Relaxed structures from a DFT study of the reaction Si3H8(g) → SiH(SiH3)2* + H* (dissociative adsorption) at the two atoms of one dimer (bare Ge and bare Ge) on clean Si(001)-2×1

They can include metastable forms and reference structures, such as a clean host or a free molecule. Learned potentials proposed many of the starting structures, and made any amorphous part.

A slab (Ge2H40Si113), relaxed in r2SCAN+rVV10 with the first 64 atoms held:
155
Lattice="15.3748 0 0 0 15.3748 0 0 0 27.5" pbc="T T F"
H 1.922 0.789 6
H 5.766 0.789 6
H 9.609 0.789 6
H 13.453 0.789 6
H 1.922 3.055 6
H 5.766 3.055 6
H 9.609 3.055 6
H 13.453 3.055 6
H 1.922 4.633 6
H 5.766 4.633 6
H 9.609 4.633 6
H 13.453 4.633 6
H 1.922 6.899 6
H 5.766 6.899 6
H 9.609 6.899 6
H 13.453 6.899 6
H 1.922 8.476 6
H 5.766 8.476 6
H 9.609 8.476 6
H 13.453 8.476 6
H 1.922 10.742 6
H 5.766 10.742 6
H 9.609 10.742 6
H 13.453 10.742 6
H 1.922 12.32 6
H 5.766 12.32 6
H 9.609 12.32 6
H 13.453 12.32 6
H 1.922 14.586 6
H 5.766 14.586 6
H 9.609 14.586 6
H 13.453 14.586 6
Si 1.922 1.922 6.968
Si 5.766 1.922 6.968
Si 9.609 1.922 6.968
Si 13.453 1.922 6.968
Si 1.922 5.766 6.968
Si 5.766 5.766 6.968
Si 9.609 5.766 6.968
Si 13.453 5.766 6.968
Si 1.922 9.609 6.968
Si 5.766 9.609 6.968
Si 9.609 9.609 6.968
Si 13.453 9.609 6.968
Si 1.922 13.453 6.968
Si 5.766 13.453 6.968
Si 9.609 13.453 6.968
Si 13.453 13.453 6.968
Si 0 1.922 8.327
Si 3.844 1.922 8.327
Si 7.687 1.922 8.327
Si 11.531 1.922 8.327
Si 0 5.766 8.327
Si 3.844 5.766 8.327
Si 7.687 5.766 8.327
Si 11.531 5.766 8.327
Si 0 9.609 8.327
Si 3.844 9.609 8.327
Si 7.687 9.609 8.327
Si 11.531 9.609 8.327
Si 0 13.453 8.327
Si 3.844 13.453 8.327
Si 7.687 13.453 8.327
Si 11.531 13.453 8.327
Si 3.909 0 9.682
Si 7.674 0 9.684
Si 11.597 0 9.684
Si 15.36 0 9.686
Si 3.858 3.842 9.683
Si 7.632 3.845 9.686
Si 11.547 3.843 9.689
Si 15.309 3.842 9.68
Si 3.906 7.687 9.68
Si 7.671 7.687 9.683
Si 11.592 7.687 9.684
Si 15.349 7.687 9.68
Si 3.858 11.532 9.683
Si 7.632 11.53 9.686
Si 11.547 11.531 9.689
Si 15.309 11.533 9.68
Si 1.956 0 10.942
Si 9.642 0 10.942
Si 1.888 3.842 10.939
Si 1.944 7.688 10.926
Si 9.636 7.687 10.943
Si 1.888 11.532 10.939
Si 9.584 3.852 10.958
Si 9.584 11.522 10.958
Si 5.796 0 11.139
Si 13.485 0 11.144
Si 5.737 3.839 11.132
Si 13.427 3.841 11.141
Si 5.792 7.688 11.136
Si 13.478 7.688 11.143
Si 5.737 11.535 11.132
Si 13.427 11.534 11.141
Si 1.924 1.923 12.271
Si 9.61 1.92 12.274
Si 1.912 5.772 12.254
Si 9.609 5.777 12.283
Si 1.912 9.603 12.254
Si 9.609 9.597 12.284
Si 1.924 13.452 12.27
Si 9.61 13.454 12.273
Si 5.769 1.921 12.546
Si 5.761 5.759 12.535
Si 13.445 5.762 12.547
Si 5.761 9.616 12.535
Si 13.445 9.613 12.547
Si 5.769 13.453 12.546
Si 13.454 1.92 12.554
Si 13.454 13.454 12.555
Si 3.745 1.817 13.802
Si 11.427 1.809 13.808
Si 0.108 2.027 13.808
Si 7.791 2.022 13.808
Si 7.786 5.64 13.774
Si 0.102 5.659 13.798
Si 3.731 5.873 13.773
Si 11.43 5.882 13.815
Si 3.731 9.504 13.774
Si 11.431 9.493 13.815
Si 0.102 9.715 13.798
Si 7.785 9.734 13.775
Si 0.109 13.346 13.808
Si 7.791 13.351 13.808
Si 3.744 13.56 13.802
Si 11.426 13.566 13.808
Si 1 -0.001 14.54
Si 8.676 -0.001 14.545
Si 2.86 3.847 14.529
Si 10.549 3.848 14.507
Si 0.984 7.687 14.538
Si 2.86 11.53 14.529
Si 10.548 11.528 14.507
Ge 8.547 7.687 14.748
Si 8.329 3.847 15.236
Si 3.23 7.688 15.235
Si 8.328 11.526 15.237
Si 3.226 0.001 15.261
Si 10.902 0 15.27
Si 0.639 3.848 15.26
Si 0.64 11.526 15.26
Ge 11.004 7.688 15.456
H 5.314 5.192 16.209
H 5.317 10.182 16.21
H 7.65 7.686 16.396
Si 5.52 5.669 17.6
Si 6.722 7.686 17.635
Si 5.522 9.704 17.601
H 4.203 5.895 18.247
H 4.205 9.48 18.248
H 6.283 4.648 18.36
H 6.286 10.723 18.362
H 7.707 7.685 18.751

A slab (Ge2H40Si113), relaxed in r2SCAN+rVV10 with the first 64 atoms held:
155
Lattice="15.3748 0 0 0 15.3748 0 0 0 27.5" pbc="T T F"
H 1.922 0.789 6
H 5.766 0.789 6
H 9.609 0.789 6
H 13.453 0.789 6
H 1.922 3.055 6
H 5.766 3.055 6
H 9.609 3.055 6
H 13.453 3.055 6
H 1.922 4.633 6
H 5.766 4.633 6
H 9.609 4.633 6
H 13.453 4.633 6
H 1.922 6.899 6
H 5.766 6.899 6
H 9.609 6.899 6
H 13.453 6.899 6
H 1.922 8.476 6
H 5.766 8.476 6
H 9.609 8.476 6
H 13.453 8.476 6
H 1.922 10.742 6
H 5.766 10.742 6
H 9.609 10.742 6
H 13.453 10.742 6
H 1.922 12.32 6
H 5.766 12.32 6
H 9.609 12.32 6
H 13.453 12.32 6
H 1.922 14.586 6
H 5.766 14.586 6
H 9.609 14.586 6
H 13.453 14.586 6
Si 1.922 1.922 6.968
Si 5.766 1.922 6.968
Si 9.609 1.922 6.968
Si 13.453 1.922 6.968
Si 1.922 5.766 6.968
Si 5.766 5.766 6.968
Si 9.609 5.766 6.968
Si 13.453 5.766 6.968
Si 1.922 9.609 6.968
Si 5.766 9.609 6.968
Si 9.609 9.609 6.968
Si 13.453 9.609 6.968
Si 1.922 13.453 6.968
Si 5.766 13.453 6.968
Si 9.609 13.453 6.968
Si 13.453 13.453 6.968
Si 0 1.922 8.327
Si 3.844 1.922 8.327
Si 7.687 1.922 8.327
Si 11.531 1.922 8.327
Si 0 5.766 8.327
Si 3.844 5.766 8.327
Si 7.687 5.766 8.327
Si 11.531 5.766 8.327
Si 0 9.609 8.327
Si 3.844 9.609 8.327
Si 7.687 9.609 8.327
Si 11.531 9.609 8.327
Si 0 13.453 8.327
Si 3.844 13.453 8.327
Si 7.687 13.453 8.327
Si 11.531 13.453 8.327
Si 3.909 -0.001 9.681
Si 7.673 0 9.685
Si 11.595 -0.001 9.684
Si 15.359 0 9.686
Si 3.857 3.843 9.683
Si 7.63 3.846 9.687
Si 11.545 3.844 9.69
Si 15.31 3.843 9.682
Si 3.907 7.687 9.679
Si 7.671 7.687 9.684
Si 11.593 7.687 9.683
Si 15.352 7.686 9.683
Si 3.857 11.533 9.681
Si 7.631 11.53 9.685
Si 11.551 11.533 9.686
Si 15.31 11.533 9.68
Si 9.641 0 10.945
Si 1.889 3.841 10.941
Si 1.948 7.681 10.931
Si 9.638 7.688 10.941
Si 1.888 11.529 10.938
Si 9.588 11.53 10.95
Si 1.955 15.372 10.94
Si 9.582 3.855 10.96
Si 5.795 0 11.139
Si 13.483 0 11.144
Si 5.734 3.84 11.134
Si 13.426 3.842 11.142
Si 5.792 7.686 11.136
Si 13.479 7.687 11.143
Si 5.735 11.536 11.13
Si 13.428 11.534 11.141
Si 1.922 1.919 12.267
Si 9.609 1.922 12.273
Si 1.919 5.766 12.266
Si 9.608 5.781 12.288
Si 1.914 9.601 12.255
Si 9.617 9.605 12.268
Si 1.922 13.449 12.269
Si 9.607 13.453 12.277
Si 5.764 1.921 12.545
Si 5.757 5.76 12.539
Si 5.757 9.616 12.53
Si 13.449 9.613 12.546
Si 5.765 13.452 12.545
Si 13.45 1.92 12.554
Si 13.444 5.763 12.551
Si 13.454 13.454 12.555
Si 7.793 9.737 13.747
Si 3.74 1.816 13.8
Si 11.423 1.815 13.812
Si 0.107 2.022 13.804
Si 7.788 2.02 13.802
Si 7.781 5.635 13.778
Si 0.102 5.659 13.802
Si 3.737 5.874 13.798
Si 11.428 5.879 13.821
Si 3.73 9.501 13.776
Si 11.431 9.499 13.809
Si 0.106 9.712 13.798
Si 0.11 13.344 13.81
Si 7.784 13.347 13.809
Si 3.742 13.561 13.801
Si 11.426 13.569 13.811
Si 2.855 3.845 14.534
Si 10.534 3.85 14.516
Si 0.993 7.686 14.541
Si 2.86 11.53 14.527
Si 10.55 11.531 14.508
Si 1.002 15.371 14.539
Si 8.666 15.371 14.544
Ge 8.541 7.694 14.734
Si 8.312 3.841 15.24
Si 8.324 11.516 15.231
Si 3.229 0 15.263
Si 10.89 0.003 15.266
Si 0.632 3.842 15.257
Si 3.231 7.696 15.256
Si 0.641 11.523 15.261
Ge 10.995 7.695 15.447
H 5.333 10.406 16.14
H 7.478 7.793 16.286
Si 5.652 10.089 17.555
Si 7.169 8.298 17.717
H 9.935 9.83 18.031
H 6.256 11.278 18.204
H 6.535 7.093 18.314
H 4.402 9.716 18.266
Si 9.187 8.801 18.789
H 10.007 7.578 18.957
H 8.823 9.339 20.126

A slab (Ge2H40Si113), relaxed in r2SCAN+rVV10 with the first 64 atoms held:
155
Lattice="15.3748 0 0 0 15.3748 0 0 0 27.5" pbc="T T F"
H 1.922 0.789 6
H 5.766 0.789 6
H 9.609 0.789 6
H 13.453 0.789 6
H 1.922 3.055 6
H 5.766 3.055 6
H 9.609 3.055 6
H 13.453 3.055 6
H 1.922 4.633 6
H 5.766 4.633 6
H 9.609 4.633 6
H 13.453 4.633 6
H 1.922 6.899 6
H 5.766 6.899 6
H 9.609 6.899 6
H 13.453 6.899 6
H 1.922 8.476 6
H 5.766 8.476 6
H 9.609 8.476 6
H 13.453 8.476 6
H 1.922 10.742 6
H 5.766 10.742 6
H 9.609 10.742 6
H 13.453 10.742 6
H 1.922 12.32 6
H 5.766 12.32 6
H 9.609 12.32 6
H 13.453 12.32 6
H 1.922 14.586 6
H 5.766 14.586 6
H 9.609 14.586 6
H 13.453 14.586 6
Si 1.922 1.922 6.968
Si 5.766 1.922 6.968
Si 9.609 1.922 6.968
Si 13.453 1.922 6.968
Si 1.922 5.766 6.968
Si 5.766 5.766 6.968
Si 9.609 5.766 6.968
Si 13.453 5.766 6.968
Si 1.922 9.609 6.968
Si 5.766 9.609 6.968
Si 9.609 9.609 6.968
Si 13.453 9.609 6.968
Si 1.922 13.453 6.968
Si 5.766 13.453 6.968
Si 9.609 13.453 6.968
Si 13.453 13.453 6.968
Si 0 1.922 8.327
Si 3.844 1.922 8.327
Si 7.687 1.922 8.327
Si 11.531 1.922 8.327
Si 0 5.766 8.327
Si 3.844 5.766 8.327
Si 7.687 5.766 8.327
Si 11.531 5.766 8.327
Si 0 9.609 8.327
Si 3.844 9.609 8.327
Si 7.687 9.609 8.327
Si 11.531 9.609 8.327
Si 0 13.453 8.327
Si 3.844 13.453 8.327
Si 7.687 13.453 8.327
Si 11.531 13.453 8.327
Si 3.909 0 9.681
Si 7.673 0 9.684
Si 11.596 0 9.683
Si 15.359 0 9.686
Si 3.86 3.843 9.684
Si 7.631 3.846 9.687
Si 11.548 3.842 9.685
Si 15.312 3.842 9.68
Si 3.907 7.687 9.681
Si 7.67 7.687 9.684
Si 11.592 7.688 9.682
Si 15.353 7.686 9.683
Si 3.859 11.532 9.683
Si 7.63 11.529 9.687
Si 11.544 11.532 9.688
Si 15.309 11.534 9.679
Si 1.956 -0.001 10.94
Si 9.641 0 10.942
Si 1.891 3.843 10.941
Si 1.949 7.685 10.933
Si 9.636 7.688 10.941
Si 1.888 11.532 10.937
Si 9.587 3.849 10.954
Si 9.582 11.522 10.958
Si 5.796 0.001 11.139
Si 13.483 0 11.144
Si 5.737 3.843 11.138
Si 13.427 3.838 11.136
Si 5.793 7.688 11.14
Si 13.478 7.688 11.141
Si 5.736 11.533 11.136
Si 13.425 11.538 11.136
Si 1.923 1.921 12.267
Si 9.611 1.92 12.274
Si 1.919 5.768 12.267
Si 9.614 5.774 12.274
Si 1.91 9.606 12.257
Si 9.604 9.596 12.284
Si 1.922 13.452 12.268
Si 9.608 13.454 12.273
Si 5.767 1.923 12.546
Si 5.763 5.764 12.546
Si 13.443 5.756 12.538
Si 5.759 9.613 12.543
Si 13.442 9.62 12.538
Si 5.767 13.454 12.546
Si 13.45 1.92 12.553
Si 13.452 13.455 12.555
Si 3.741 1.816 13.801
Si 11.424 1.812 13.813
Si 0.107 2.023 13.803
Si 7.789 2.026 13.805
Si 7.8 5.643 13.768
Si 0.094 5.653 13.792
Si 3.736 5.874 13.801
Si 11.433 5.875 13.808
Si 3.725 9.503 13.782
Si 11.431 9.5 13.807
Si 0.093 9.726 13.791
Si 7.787 9.734 13.783
Si 0.108 13.347 13.807
Si 7.788 13.352 13.806
Si 3.743 13.562 13.8
Si 11.423 13.568 13.809
Si 8.67 0.002 14.543
Si 2.854 3.844 14.534
Si 10.539 3.849 14.513
Si 0.956 7.69 14.52
Si 2.857 11.533 14.529
Si 10.544 11.53 14.508
Si 1.003 15.373 14.538
Ge 8.569 7.687 14.752
Si 8.316 3.85 15.239
Si 3.182 7.696 15.239
Si 8.325 11.531 15.24
Si 3.229 0.001 15.263
Si 10.893 0.001 15.269
Si 0.63 3.844 15.253
Si 0.636 11.528 15.261
Ge 11.028 7.688 15.442
H 5.909 6.487 16.321
H 5.297 10.188 16.328
H 7.966 7.734 16.528
Si 6.622 7.409 17.238
Si 5.578 9.474 17.6
H 4.317 9.239 18.346
H 6.5 10.286 18.432
H 8.164 5.153 18.861
Si 7.336 6.334 19.194
H 6.132 5.917 19.955
H 8.119 7.301 20.001
